Relaxed structures from a DFT study of interstitial O at the coincidence interface of tetragonal MoSi2(110) with Si-terminated 3C-SiC(111)

They can include metastable forms and reference structures, such as a clean host or a free molecule. Learned potentials proposed many of the starting structures, and made any amorphous part.

A slab (C36Mo24OSi84, net moment 2.6 μB), relaxed in r2SCAN with the first 30 atoms held:
145
Lattice="9.0347 0 0 4.4959 7.8367 0 0 0 34.61" pbc="T T F"
Si 11.976 5.209 14.015
Si 10.463 7.821 14.015
Si 9.02 0.008 14.079
Si 4.449 2.593 14.068
Si 10.499 2.619 14.06
Si 7.482 7.828 14.06
Si 7.46 2.6 14.18
Si 5.953 5.201 14.18
Si 8.967 5.21 14.155
C 2.943 1.721 14.632
C 11.991 6.961 14.568
C 5.921 1.676 14.744
C 4.386 4.327 14.744
C 7.457 4.336 14.736
C 10.523 4.35 14.737
C 8.995 6.988 14.737
C 9.022 1.736 14.808
C 5.981 6.987 14.808
Si 11.908 6.913 16.448
Si 2.877 1.683 16.521
Si 9.576 2.962 16.745
Si 7.32 6.857 16.745
Mo 5.128 0.347 16.794
Mo 0.604 0.366 16.828
Mo 2.838 4.3 16.794
Si 7.329 1.659 16.888
Si 5.136 2.991 16.867
Si 5.072 5.556 16.888
Si 9.637 5.598 16.912
Mo 7.377 4.289 16.978
O 6.94 6.378 5.295
Si 4.501 2.584 6.391
Si 10.469 2.576 6.43
Si 12 5.239 6.447
Si 5.957 0.001 6.512
Si 7.456 2.615 6.509
Si 6.105 5.417 6.512
Si 7.355 7.596 6.5
Si 9 5.195 6.598
Si 13.482 7.83 6.596
C 2.96 1.632 6.919
C 4.543 4.39 6.941
C 5.963 1.737 7.146
C 8.969 1.756 7.136
C 10.524 4.313 7.092
C 7.476 4.357 7.147
C 8.956 6.938 7.136
C 11.954 6.955 7.136
C 5.883 6.999 7.38
Si 2.959 1.694 8.929
Si 5.971 1.733 9.029
Si 8.981 1.742 9.037
Si 10.486 4.332 9.007
Si 4.492 4.36 8.956
Si 8.958 6.944 9.044
Si 11.971 6.951 9.037
Si 7.471 4.347 9.055
Si 5.932 6.97 9.169
C 4.456 0.857 9.628
C 2.98 3.45 9.554
C 10.466 6.067 9.646
C 1.463 0.895 9.683
C 7.48 0.861 9.662
C 5.967 3.477 9.665
C 8.979 3.48 9.674
C 4.429 6.066 9.694
C 7.46 6.077 9.715
Si 4.459 0.857 11.527
Si 2.962 3.462 11.5
Si 10.464 6.072 11.54
Si 1.465 0.88 11.558
Si 7.483 0.86 11.556
Si 5.967 3.477 11.582
Si 8.965 3.477 11.583
Si 4.442 6.074 11.573
Si 7.461 6.066 11.605
C 11.97 5.195 12.136
C 10.463 7.82 12.132
C 4.458 2.596 12.165
C 7.468 2.584 12.233
C 10.483 2.616 12.172
C 5.939 5.215 12.246
C 8.977 5.213 12.234
C 7.457 7.817 12.179
C 13.499 7.833 12.18
Si 1.71 1.007 18.998
Si 10.773 3.626 19.027
Si 8.492 7.565 19.027
Si 13.022 7.559 19.003
Si 6.227 0.985 19.063
Mo 3.975 2.319 19.076
Mo 8.5 2.322 19.104
Si 6.241 3.631 19.12
Si 3.939 4.936 19.062
Si 8.491 4.934 19.117
Mo 6.23 6.242 19.104
Mo 10.752 6.244 19.103
Mo 0.6 0.364 21.341
Mo 5.114 0.365 21.341
Si 2.861 1.673 21.312
Si 7.384 1.674 21.323
Si 5.088 2.963 21.323
Si 9.619 2.968 21.325
Mo 2.847 4.279 21.341
Si 5.112 5.596 21.323
Si 9.64 5.6 21.319
Si 7.347 6.891 21.325
Si 11.87 6.891 21.328
Mo 7.364 4.282 21.362
Si 1.719 1.012 23.586
Si 6.237 1.012 23.588
Mo 3.98 2.322 23.599
Mo 8.5 2.323 23.599
Si 6.241 3.631 23.596
Si 10.762 3.632 23.59
Si 3.968 4.931 23.588
Si 8.488 4.933 23.596
Mo 6.23 6.241 23.599
Mo 10.749 6.242 23.599
Si 8.492 7.552 23.59
Si 13.012 7.553 23.59
Mo 0.6 0.364 25.843
Mo 5.117 0.363 25.842
Mo 2.847 4.282 25.842
Mo 7.365 4.282 25.843
Si 2.87 1.679 25.874
Si 7.388 1.679 25.875
Si 5.092 2.966 25.875
Si 9.611 2.966 25.874
Si 5.119 5.598 25.875
Si 9.637 5.598 25.876
Si 7.341 6.885 25.874
Si 11.86 6.885 25.874
Mo 3.982 2.322 28.035
Mo 8.499 2.322 28.035
Mo 6.23 6.241 28.035
Mo 10.748 6.241 28.035
Si 1.699 1.001 28.109
Si 6.216 1 28.109
Si 6.264 3.644 28.108
Si 10.782 3.645 28.108
Si 3.947 4.919 28.109
Si 8.464 4.919 28.109
Si 8.512 7.563 28.108
Si 13.03 7.563 28.108

A slab (C36Mo24OSi84, net moment 2 μB), relaxed in r2SCAN with the first 30 atoms held:
145
Lattice="9.0347 0 0 4.4959 7.8367 0 0 0 34.61" pbc="T T F"
Si 11.976 5.209 14.015
Si 10.463 7.821 14.015
Si 9.02 0.008 14.079
Si 4.449 2.593 14.068
Si 10.499 2.619 14.06
Si 7.482 7.828 14.06
Si 7.46 2.6 14.18
Si 5.953 5.201 14.18
Si 8.967 5.21 14.155
C 2.943 1.721 14.632
C 11.991 6.961 14.568
C 5.921 1.676 14.744
C 4.386 4.327 14.744
C 7.457 4.336 14.736
C 10.523 4.35 14.737
C 8.995 6.988 14.737
C 9.022 1.736 14.808
C 5.981 6.987 14.808
Si 11.908 6.913 16.448
Si 2.877 1.683 16.521
Si 9.576 2.962 16.745
Si 7.32 6.857 16.745
Mo 5.128 0.347 16.794
Mo 0.604 0.366 16.828
Mo 2.838 4.3 16.794
Si 7.329 1.659 16.888
Si 5.136 2.991 16.867
Si 5.072 5.556 16.888
Si 9.637 5.598 16.912
Mo 7.377 4.289 16.978
O 7.453 6.069 5.446
Si 4.508 2.578 6.374
Si 10.447 2.578 6.364
Si 11.985 5.253 6.377
Si 7.468 2.599 6.53
Si 10.47 7.832 6.531
Si 13.487 7.824 6.521
Si 6.121 5.303 6.579
Si 8.81 5.3 6.582
Si 7.457 7.641 6.573
C 2.958 1.662 6.904
C 4.516 4.373 6.923
C 10.418 4.372 6.916
C 5.964 1.733 7.141
C 8.984 1.733 7.116
C 11.978 6.95 7.115
C 5.92 6.973 7.249
C 8.999 6.974 7.242
C 7.465 4.297 7.256
Si 2.957 1.702 8.929
Si 10.448 4.351 8.945
Si 5.967 1.734 9.037
Si 8.983 1.734 9.024
Si 4.484 4.355 8.953
Si 11.977 6.951 9.023
Si 7.465 4.326 9.117
Si 5.945 6.96 9.11
Si 8.971 6.958 9.105
C 2.949 3.466 9.498
C 1.465 0.877 9.643
C 4.45 0.874 9.642
C 7.481 0.859 9.645
C 10.477 6.064 9.639
C 5.947 3.471 9.678
C 8.986 3.469 9.668
C 4.442 6.07 9.652
C 7.458 6.076 9.71
Si 1.464 0.87 11.546
Si 4.456 0.865 11.541
Si 2.95 3.468 11.491
Si 10.469 6.069 11.542
Si 7.482 0.859 11.553
Si 5.958 3.474 11.595
Si 8.97 3.473 11.585
Si 4.45 6.078 11.56
Si 7.457 6.068 11.611
C 11.977 5.197 12.118
C 10.462 7.82 12.119
C 4.446 2.602 12.158
C 7.467 2.584 12.22
C 10.484 2.608 12.155
C 5.938 5.215 12.236
C 8.977 5.212 12.22
C 7.455 7.818 12.171
C 13.498 7.831 12.162
Si 1.709 1.006 18.998
Si 10.773 3.625 19.027
Si 8.491 7.565 19.027
Si 13.021 7.558 19.004
Si 6.227 0.985 19.064
Mo 3.975 2.319 19.074
Mo 8.5 2.321 19.103
Si 6.241 3.631 19.119
Si 3.939 4.936 19.063
Si 8.49 4.934 19.117
Mo 6.229 6.242 19.102
Mo 10.751 6.243 19.102
Mo 0.6 0.364 21.341
Mo 5.114 0.364 21.341
Si 2.861 1.673 21.312
Si 7.384 1.674 21.323
Si 5.088 2.963 21.323
Si 9.619 2.968 21.325
Mo 2.847 4.279 21.341
Si 5.112 5.596 21.323
Si 9.64 5.599 21.319
Si 7.347 6.891 21.325
Si 11.869 6.891 21.328
Mo 7.364 4.281 21.361
Si 1.719 1.012 23.585
Si 6.237 1.012 23.588
Mo 3.98 2.321 23.599
Mo 8.5 2.322 23.599
Si 6.241 3.631 23.596
Si 10.762 3.632 23.59
Si 3.968 4.93 23.588
Si 8.488 4.932 23.595
Mo 6.23 6.241 23.599
Mo 10.749 6.242 23.599
Si 8.492 7.551 23.59
Si 13.012 7.553 23.59
Mo 0.6 0.364 25.842
Mo 5.117 0.363 25.842
Mo 2.847 4.282 25.842
Mo 7.365 4.282 25.842
Si 2.87 1.679 25.874
Si 7.388 1.679 25.874
Si 5.092 2.966 25.874
Si 9.611 2.966 25.874
Si 5.119 5.597 25.874
Si 9.637 5.598 25.876
Si 7.341 6.885 25.874
Si 11.86 6.885 25.874
Mo 3.982 2.322 28.034
Mo 8.5 2.322 28.034
Mo 6.23 6.241 28.034
Mo 10.748 6.241 28.034
Si 1.7 1.001 28.108
Si 6.217 1 28.108
Si 6.264 3.645 28.108
Si 10.782 3.644 28.108
Si 3.947 4.919 28.108
Si 8.465 4.919 28.109
Si 8.513 7.563 28.108
Si 13.03 7.563 28.108

A slab (C36Mo24OSi84, net moment 8.6 μB), relaxed in r2SCAN with the first 30 atoms held:
145
Lattice="9.0347 0 0 4.4959 7.8367 0 0 0 34.61" pbc="T T F"
Si 11.976 5.209 14.015
Si 10.463 7.821 14.015
Si 9.02 0.008 14.079
Si 4.449 2.593 14.068
Si 10.499 2.619 14.06
Si 7.482 7.828 14.06
Si 7.46 2.6 14.18
Si 5.953 5.201 14.18
Si 8.967 5.21 14.155
C 2.943 1.721 14.632
C 11.991 6.961 14.568
C 5.921 1.676 14.744
C 4.386 4.327 14.744
C 7.457 4.336 14.736
C 10.523 4.35 14.737
C 8.995 6.988 14.737
C 9.022 1.736 14.808
C 5.981 6.987 14.808
Si 11.908 6.913 16.448
Si 2.877 1.683 16.521
Si 9.576 2.962 16.745
Si 7.32 6.857 16.745
Mo 5.128 0.347 16.794
Mo 0.604 0.366 16.828
Mo 2.838 4.3 16.794
Si 7.329 1.659 16.888
Si 5.136 2.991 16.867
Si 5.072 5.556 16.888
Si 9.637 5.598 16.912
Mo 7.377 4.289 16.978
Si 4.469 2.605 6.505
Si 7.475 2.604 6.509
Si 10.484 2.603 6.497
Si 5.964 5.213 6.509
Si 8.97 5.212 6.506
Si 11.987 5.212 6.515
Si 7.46 7.823 6.497
Si 10.472 7.828 6.515
Si 13.486 7.827 6.512
C 2.959 1.73 7.111
C 5.972 1.733 7.138
C 8.983 1.732 7.132
C 4.46 4.343 7.138
C 7.469 4.342 7.14
C 10.478 4.34 7.129
C 5.958 6.954 7.132
C 8.964 6.953 7.129
C 11.98 6.955 7.132
Si 2.958 1.73 9.01
Si 5.972 1.734 9.038
Si 8.982 1.734 9.032
Si 4.462 4.342 9.038
Si 7.467 4.341 9.04
Si 10.474 4.338 9.028
Si 5.959 6.953 9.032
Si 8.961 6.951 9.028
Si 11.979 6.955 9.033
C 4.46 0.86 9.647
C 2.951 3.466 9.647
C 10.468 6.08 9.649
C 1.459 0.862 9.651
C 7.481 0.86 9.663
C 5.968 3.473 9.685
C 8.97 3.472 9.678
C 4.455 6.086 9.663
C 7.46 6.077 9.678
Si 1.461 0.863 11.542
Si 4.463 0.858 11.535
Si 2.951 3.469 11.535
Si 10.466 6.078 11.539
Si 7.483 0.861 11.558
Si 5.969 3.474 11.591
Si 8.961 3.473 11.582
Si 4.456 6.087 11.558
Si 7.458 6.069 11.582
C 11.978 5.209 12.14
C 10.464 7.822 12.14
C 4.457 2.598 12.178
C 7.468 2.582 12.243
C 10.475 2.604 12.176
C 5.942 5.217 12.243
C 8.975 5.215 12.227
C 7.457 7.815 12.176
C 13.499 7.835 12.183
Si 1.71 1.007 18.998
Si 10.773 3.626 19.027
Si 8.492 7.565 19.027
Si 13.022 7.559 19.003
Si 6.227 0.986 19.063
Mo 3.975 2.319 19.076
Mo 8.5 2.323 19.104
Si 6.241 3.631 19.119
Si 3.939 4.936 19.063
Si 8.491 4.934 19.116
Mo 6.231 6.242 19.104
Mo 10.752 6.244 19.103
Mo 0.6 0.365 21.337
Mo 5.114 0.366 21.345
Si 2.86 1.674 21.312
Si 7.384 1.675 21.324
Si 5.088 2.964 21.32
Si 9.619 2.968 21.326
Mo 2.847 4.28 21.345
Si 5.112 5.598 21.323
Si 9.64 5.6 21.316
Si 7.346 6.892 21.326
Si 11.87 6.892 21.327
Mo 7.364 4.282 21.363
Si 1.714 1.011 23.582
Si 6.237 1.015 23.591
Mo 3.977 2.321 23.601
Mo 8.505 2.314 23.6
Si 6.241 3.634 23.593
Si 10.76 3.634 23.593
Si 3.97 4.932 23.591
Si 8.486 4.934 23.592
Mo 10.751 6.245 23.601
Mo 6.224 6.252 23.598
Si 8.49 7.551 23.593
Si 13.016 7.557 23.587
Si 2.872 1.684 25.848
Mo 7.362 4.287 25.811
Si 11.854 6.886 25.848
Mo 0.596 0.369 25.889
Mo 5.116 0.364 25.853
Si 7.379 1.694 25.881
Si 5.088 2.965 25.867
Si 9.602 2.982 25.881
Mo 2.847 4.284 25.853
Si 5.124 5.591 25.884
Si 9.64 5.601 25.868
Si 7.344 6.877 25.883
Mo 3.963 2.309 28.034
Mo 8.473 2.368 28.04
Si 6.245 3.623 28.05
Mo 6.271 6.17 28.041
Mo 10.768 6.251 28.035
Si 1.752 1.029 28.093
Si 6.213 1.011 28.132
Si 10.775 3.653 28.131
Si 3.961 4.901 28.134
Si 8.493 4.925 28.051
Si 8.521 7.543 28.133
Si 12.979 7.532 28.092
O 0.495 0.544 29.261

A slab (C36Mo24OSi84, net moment 6.5 μB), relaxed in r2SCAN with the first 30 atoms held:
145
Lattice="9.0347 0 0 4.4959 7.8367 0 0 0 34.61" pbc="T T F"
Si 11.976 5.209 14.015
Si 10.463 7.821 14.015
Si 9.02 0.008 14.079
Si 4.449 2.593 14.068
Si 10.499 2.619 14.06
Si 7.482 7.828 14.06
Si 7.46 2.6 14.18
Si 5.953 5.201 14.18
Si 8.967 5.21 14.155
C 2.943 1.721 14.632
C 11.991 6.961 14.568
C 5.921 1.676 14.744
C 4.386 4.327 14.744
C 7.457 4.336 14.736
C 10.523 4.35 14.737
C 8.995 6.988 14.737
C 9.022 1.736 14.808
C 5.981 6.987 14.808
Si 11.908 6.913 16.448
Si 2.877 1.683 16.521
Si 9.576 2.962 16.745
Si 7.32 6.857 16.745
Mo 5.128 0.347 16.794
Mo 0.604 0.366 16.828
Mo 2.838 4.3 16.794
Si 7.329 1.659 16.888
Si 5.136 2.991 16.867
Si 5.072 5.556 16.888
Si 9.637 5.598 16.912
Mo 7.377 4.289 16.978
O 4.599 7.76 4.827
Si 13.5 7.828 6.374
Si 6.011 0 6.486
Si 4.49 2.61 6.463
Si 7.491 2.592 6.5
Si 10.445 2.602 6.47
Si 5.976 5.218 6.515
Si 8.967 5.189 6.477
Si 11.984 5.238 6.555
Si 7.435 7.818 6.801
C 2.955 1.743 7.061
C 5.972 1.734 7.128
C 8.983 1.711 7.135
C 4.461 4.346 7.107
C 7.472 4.336 7.141
C 10.479 4.34 7.12
C 8.972 6.953 7.079
C 12 6.973 7.133
C 5.94 6.945 7.168
Si 2.953 1.734 9.022
Si 5.978 1.735 9.026
Si 8.979 1.731 9.015
Si 4.465 4.345 9.025
Si 7.471 4.337 9.037
Si 10.468 4.338 9.02
Si 8.964 6.947 9.042
Si 11.982 6.964 9.016
Si 5.953 6.946 9.066
C 4.46 0.862 9.636
C 2.951 3.469 9.631
C 10.472 6.08 9.638
C 1.458 0.863 9.655
C 7.48 0.863 9.662
C 5.966 3.473 9.675
C 8.972 3.468 9.676
C 4.447 6.082 9.664
C 7.464 6.073 9.685
Si 1.46 0.864 11.547
Si 4.463 0.858 11.536
Si 2.951 3.468 11.533
Si 10.464 6.079 11.537
Si 7.482 0.862 11.554
Si 5.969 3.474 11.587
Si 8.961 3.473 11.58
Si 4.454 6.086 11.561
Si 7.46 6.066 11.59
C 11.976 5.208 12.133
C 10.464 7.822 12.135
C 4.457 2.598 12.171
C 7.468 2.583 12.238
C 10.476 2.605 12.173
C 5.941 5.217 12.239
C 8.977 5.213 12.225
C 7.457 7.815 12.173
C 13.497 7.834 12.179
Si 1.71 1.007 18.998
Si 10.773 3.626 19.027
Si 8.492 7.565 19.027
Si 13.022 7.558 19.003
Si 6.227 0.985 19.063
Mo 3.975 2.319 19.075
Mo 8.5 2.322 19.104
Si 6.241 3.631 19.12
Si 3.939 4.936 19.063
Si 8.491 4.934 19.117
Mo 6.23 6.242 19.104
Mo 10.752 6.244 19.103
Mo 0.6 0.364 21.341
Mo 5.114 0.365 21.341
Si 2.861 1.673 21.312
Si 7.384 1.674 21.323
Si 5.088 2.963 21.323
Si 9.619 2.968 21.325
Mo 2.847 4.279 21.341
Si 5.112 5.597 21.323
Si 9.64 5.6 21.319
Si 7.347 6.891 21.325
Si 11.87 6.891 21.328
Mo 7.364 4.282 21.361
Si 1.719 1.012 23.586
Si 6.237 1.012 23.588
Mo 3.98 2.322 23.599
Mo 8.5 2.323 23.599
Si 6.241 3.631 23.596
Si 10.762 3.633 23.59
Si 3.968 4.931 23.588
Si 8.488 4.933 23.596
Mo 6.23 6.241 23.599
Mo 10.749 6.242 23.599
Si 8.492 7.552 23.59
Si 13.012 7.553 23.59
Mo 0.6 0.364 25.843
Mo 5.117 0.363 25.842
Mo 2.847 4.282 25.842
Mo 7.364 4.282 25.843
Si 2.87 1.679 25.874
Si 7.388 1.679 25.875
Si 5.092 2.966 25.875
Si 9.611 2.966 25.874
Si 5.119 5.598 25.875
Si 9.637 5.598 25.876
Si 7.341 6.885 25.874
Si 11.86 6.885 25.874
Mo 3.982 2.322 28.034
Mo 8.499 2.322 28.035
Mo 6.23 6.241 28.035
Mo 10.748 6.241 28.035
Si 1.699 1.001 28.109
Si 6.216 1 28.108
Si 6.264 3.644 28.108
Si 10.782 3.645 28.108
Si 3.947 4.919 28.108
Si 8.464 4.919 28.109
Si 8.512 7.563 28.108
Si 13.03 7.563 28.108

A slab (C36Mo24OSi84, net moment 2.5 μB), relaxed in r2SCAN with the first 30 atoms held:
145
Lattice="9.0347 0 0 4.4959 7.8367 0 0 0 34.61" pbc="T T F"
Si 11.976 5.209 14.015
Si 10.463 7.821 14.015
Si 9.02 0.008 14.079
Si 4.449 2.593 14.068
Si 10.499 2.619 14.06
Si 7.482 7.828 14.06
Si 7.46 2.6 14.18
Si 5.953 5.201 14.18
Si 8.967 5.21 14.155
C 2.943 1.721 14.632
C 11.991 6.961 14.568
C 5.921 1.676 14.744
C 4.386 4.327 14.744
C 7.457 4.336 14.736
C 10.523 4.35 14.737
C 8.995 6.988 14.737
C 9.022 1.736 14.808
C 5.981 6.987 14.808
Si 11.908 6.913 16.448
Si 2.877 1.683 16.521
Si 9.576 2.962 16.745
Si 7.32 6.857 16.745
Mo 5.128 0.347 16.794
Mo 0.604 0.366 16.828
Mo 2.838 4.3 16.794
Si 7.329 1.659 16.888
Si 5.136 2.991 16.867
Si 5.072 5.556 16.888
Si 9.637 5.598 16.912
Mo 7.377 4.289 16.978
O 7.981 6.377 5.292
Si 4.491 2.577 6.435
Si 10.459 2.587 6.377
Si 11.969 5.244 6.445
Si 7.484 2.614 6.506
Si 8.826 5.418 6.506
Si 7.568 7.597 6.498
Si 13.506 7.829 6.502
Si 5.933 5.196 6.61
Si 10.481 7.834 6.605
C 2.963 1.633 6.914
C 10.392 4.391 6.933
C 8.991 1.737 7.117
C 4.41 4.317 7.098
C 7.458 4.357 7.144
C 5.969 6.939 7.14
C 12.007 6.957 7.144
C 5.984 1.755 7.158
C 9.041 6.999 7.375
Si 2.96 1.695 8.927
Si 10.442 4.358 8.946
Si 8.982 1.734 9.013
Si 4.447 4.337 9.016
Si 5.963 6.946 9.048
Si 11.987 6.952 9.041
Si 5.972 1.742 9.05
Si 7.461 4.348 9.055
Si 8.989 6.969 9.166
C 1.462 0.861 9.626
C 2.921 3.45 9.553
C 4.455 0.893 9.681
C 7.485 0.863 9.662
C 5.957 3.483 9.682
C 8.969 3.475 9.653
C 4.459 6.074 9.661
C 7.46 6.077 9.714
C 10.495 6.06 9.681
Si 1.464 0.862 11.531
Si 2.939 3.463 11.499
Si 4.458 0.875 11.553
Si 7.484 0.861 11.556
Si 5.965 3.479 11.592
Si 8.962 3.476 11.572
Si 4.458 6.082 11.56
Si 7.454 6.067 11.605
Si 10.479 6.065 11.555
C 11.986 5.195 12.136
C 10.463 7.822 12.136
C 4.449 2.611 12.174
C 7.467 2.585 12.233
C 10.474 2.603 12.162
C 8.978 5.212 12.229
C 7.456 7.818 12.178
C 13.5 7.833 12.174
C 5.94 5.217 12.251
Si 1.71 1.007 18.998
Si 10.774 3.626 19.027
Si 8.492 7.565 19.027
Si 13.022 7.558 19.003
Si 6.228 0.985 19.063
Mo 3.976 2.319 19.076
Mo 8.5 2.322 19.104
Si 6.241 3.631 19.12
Si 3.939 4.936 19.063
Si 8.491 4.934 19.117
Mo 6.23 6.242 19.104
Mo 10.752 6.244 19.103
Mo 0.6 0.364 21.341
Mo 5.114 0.365 21.341
Si 2.861 1.673 21.312
Si 7.384 1.674 21.323
Si 5.088 2.963 21.323
Si 9.619 2.968 21.325
Mo 2.847 4.279 21.341
Si 5.112 5.596 21.323
Si 9.64 5.6 21.319
Si 7.347 6.891 21.325
Si 11.87 6.891 21.328
Mo 7.364 4.282 21.362
Si 1.719 1.012 23.586
Si 6.237 1.012 23.588
Mo 3.98 2.321 23.599
Mo 8.5 2.323 23.6
Si 6.241 3.631 23.596
Si 10.762 3.632 23.59
Si 3.968 4.931 23.588
Si 8.488 4.933 23.596
Mo 6.23 6.241 23.6
Mo 10.749 6.242 23.599
Si 8.492 7.552 23.59
Si 13.012 7.553 23.59
Mo 0.6 0.364 25.843
Mo 5.117 0.363 25.842
Mo 2.847 4.282 25.842
Mo 7.365 4.282 25.843
Si 2.87 1.679 25.874
Si 7.388 1.679 25.875
Si 5.092 2.966 25.875
Si 9.611 2.966 25.874
Si 5.119 5.597 25.875
Si 9.637 5.598 25.876
Si 7.341 6.885 25.874
Si 11.86 6.885 25.874
Mo 3.982 2.322 28.035
Mo 8.499 2.322 28.035
Mo 6.23 6.241 28.035
Mo 10.748 6.241 28.035
Si 1.699 1 28.109
Si 6.217 1 28.108
Si 6.264 3.644 28.109
Si 10.782 3.645 28.108
Si 3.947 4.919 28.108
Si 8.464 4.919 28.109
Si 8.513 7.563 28.108
Si 13.03 7.563 28.108
